Relaxed structures: TaMo10

Films of TaMo10 with (100) faces were cut to different thicknesses. Each has the bulk's composition, and bare surfaces. Indices refer to the conventional cell of the ordered crystal (C2/m). On the cubic axes of the simpler crystal in which Mo and Ta aren't told apart, (100) is of the type {611}. The in-plane lattice was held at the bulk's, and all atoms relaxed.

TaMo10 (C2/m), relaxed in r2SCAN+SOC:
{"group": "C2/m", "cell": {"a": 13.044, "b": 4.471, "c": 6.892, "beta": 119.96}, "sites": [["Mo", "4i", 0.045, 0.5, 0.727], ["Mo", "4i", 0.0911, 0, 0.4564], ["Mo", "4i", 0.1384, 0.5, 0.1838], ["Mo", "4i", 0.1829, 0, 0.908], ["Mo", "4i", 0.228, 0.5, 0.6371], ["Ta", "2a", 0, 0, 0]]}

The (100) surface of TaMo10 (C2/m), 5.6 Å film, relaxed in r2SCAN:
11
Lattice="6.8907 0 0 0 4.4702 0 0 0 18.1124" pbc="T T F"
Mo 6.025 0 6.706
Mo 1.392 2.235 7.168
Mo 3.703 0 7.598
Mo 5.84 2.235 7.992
Mo 1.053 0 8.455
Ta 3.252 2.235 9.056
Mo 5.451 0 9.657
Mo 0.665 2.235 10.121
Mo 2.802 0 10.514
Mo 5.113 2.235 10.945
Mo 0.48 0 11.406

The (100) surface of TaMo10 (C2/m), 5.6 Å film, relaxed in PBEsol:
11
Lattice="6.849 0 0 0 4.4403 0 0 0 18.1124" pbc="T T F"
Mo 5.999 0 6.731
Mo 1.384 2.22 7.174
Mo 3.668 0 7.599
Mo 5.793 2.22 8.005
Mo 1.049 0 8.468
Ta 3.233 2.22 9.056
Mo 5.416 0 9.645
Mo 0.672 2.22 10.108
Mo 2.797 0 10.514
Mo 5.081 2.22 10.938
Mo 0.466 0 11.382

The (100) surface of TaMo10 (C2/m), 5.6 Å film, relaxed in r2SCAN+SOC:
11
Lattice="6.8925 0 0 0 4.4715 0 0 0 18.1124" pbc="T T F"
Mo 6.029 0 6.707
Mo 1.389 2.236 7.166
Mo 3.703 0 7.598
Mo 5.84 2.236 7.992
Mo 1.055 0 8.456
Ta 3.253 2.236 9.056
Mo 5.451 0 9.657
Mo 0.666 2.236 10.12
Mo 2.803 0 10.514
Mo 5.117 2.236 10.946
Mo 0.477 0 11.405

The (100) surface of TaMo10 (C2/m), 11.2 Å film, relaxed in r2SCAN:
22
Lattice="6.8907 0 0 0 4.4702 0 0 0 23.7217" pbc="T T F"
Mo 6.288 0 6.703
Mo 1.204 2.235 7.089
Mo 3.743 0 7.582
Mo 5.838 2.235 8.017
Mo 1.096 0 8.497
Ta 3.246 2.235 9.003
Mo 5.397 0 9.562
Mo 0.689 2.235 10.082
Mo 2.889 0 10.615
Mo 5.071 2.235 11.1
Mo 0.343 0 11.616
Mo 2.523 2.235 12.106
Mo 4.686 0 12.621
Mo 6.868 2.235 13.107
Mo 2.177 0 13.64
Mo 4.36 2.235 14.159
Ta 6.51 0 14.719
Mo 1.77 2.235 15.225
Mo 3.918 0 15.705
Mo 6.014 2.235 16.14
Mo 1.662 0 16.632
Mo 3.468 2.235 17.019

The (100) surface of TaMo10 (C2/m), 11.2 Å film, relaxed in PBEsol:
22
Lattice="6.849 0 0 0 4.4403 0 0 0 23.7217" pbc="T T F"
Mo 6.099 0 6.734
Mo 1.325 2.22 7.164
Mo 3.722 0 7.595
Mo 5.805 2.22 8.023
Mo 1.066 0 8.501
Ta 3.229 2.22 9.026
Mo 5.377 0 9.603
Mo 0.687 2.22 10.095
Mo 2.865 0 10.612
Mo 5.038 2.22 11.099
Mo 0.342 0 11.614
Mo 2.507 2.22 12.107
Mo 4.66 0 12.623
Mo 6.833 2.22 13.11
Mo 2.162 0 13.627
Mo 4.32 2.22 14.118
Ta 6.468 0 14.696
Mo 1.782 2.22 15.221
Mo 3.893 0 15.698
Mo 5.975 2.22 16.127
Mo 1.524 0 16.558
Mo 3.599 2.22 16.988

The (100) surface of TaMo10 (C2/m), 11.2 Å film, relaxed in r2SCAN+SOC:
22
Lattice="6.8925 0 0 0 4.4715 0 0 0 23.7217" pbc="T T F"
Mo 6.29 0 6.703
Mo 1.204 2.236 7.09
Mo 3.742 0 7.582
Mo 5.838 2.236 8.018
Mo 1.096 0 8.498
Ta 3.247 2.236 9.003
Mo 5.398 0 9.563
Mo 0.689 2.236 10.082
Mo 2.889 0 10.614
Mo 5.072 2.236 11.101
Mo 0.343 0 11.615
Mo 2.524 2.236 12.106
Mo 4.688 0 12.621
Mo 6.87 2.236 13.108
Mo 2.178 0 13.64
Mo 4.361 2.236 14.159
Ta 6.513 0 14.718
Mo 1.771 2.236 15.224
Mo 3.921 0 15.704
Mo 6.017 2.236 16.14
Mo 1.663 0 16.632
Mo 3.469 2.236 17.018

The (100) surface of TaMo10 (C2/m), 16.8 Å film, relaxed in PBEsol:
33
Lattice="6.849 0 0 0 4.4403 0 0 0 29.3311" pbc="T T F"
Mo 6.095 0 6.736
Mo 1.315 2.22 7.168
Mo 3.717 0 7.599
Mo 5.797 2.22 8.022
Mo 1.062 0 8.5
Ta 3.225 2.22 9.03
Mo 5.374 0 9.596
Mo 0.678 2.22 10.1
Mo 2.859 0 10.622
Mo 5.033 2.22 11.104
Mo 0.343 0 11.606
Mo 2.503 2.22 12.108
Mo 4.643 0 12.623
Mo 6.821 2.22 13.126
Mo 2.149 0 13.643
Mo 4.301 2.22 14.154
Ta 6.465 0 14.666
Mo 1.78 2.22 15.177
Mo 3.932 0 15.688
Mo 6.109 2.22 16.205
Mo 1.438 0 16.708
Mo 3.578 2.22 17.223
Mo 5.738 0 17.725
Mo 1.048 2.22 18.227
Mo 3.223 0 18.709
Mo 5.403 2.22 19.231
Mo 0.707 0 19.735
Ta 2.856 2.22 20.301
Mo 5.019 0 20.831
Mo 0.285 2.22 21.309
Mo 2.364 0 21.732
Mo 4.766 2.22 22.163
Mo 6.835 0 22.595

The (100) surface of TaMo10 (C2/m), 16.8 Å film, relaxed in r2SCAN+SOC:
33
Lattice="6.8925 0 0 0 4.4715 0 0 0 29.3311" pbc="T T F"
Mo 6.259 0 6.684
Mo 1.211 2.236 7.083
Mo 3.742 0 7.564
Mo 5.835 2.236 7.997
Mo 1.086 0 8.469
Ta 3.242 2.236 8.986
Mo 5.392 0 9.542
Mo 0.679 2.236 10.071
Mo 2.88 0 10.603
Mo 5.064 2.236 11.086
Mo 0.344 0 11.588
Mo 2.519 2.236 12.087
Mo 4.672 0 12.605
Mo 6.863 2.236 13.114
Mo 2.163 0 13.639
Mo 4.329 2.236 14.154
Ta 6.506 0 14.666
Mo 1.79 2.236 15.177
Mo 3.957 0 15.692
Mo 6.149 2.236 16.217
Mo 1.448 0 16.726
Mo 3.601 2.236 17.244
Mo 5.776 0 17.743
Mo 1.056 2.236 18.245
Mo 3.24 0 18.728
Mo 5.441 2.236 19.26
Mo 0.728 0 19.789
Ta 2.878 2.236 20.345
Mo 5.034 0 20.862
Mo 0.285 2.236 21.334
Mo 2.378 0 21.767
Mo 4.909 2.236 22.249
Mo 6.753 0 22.647
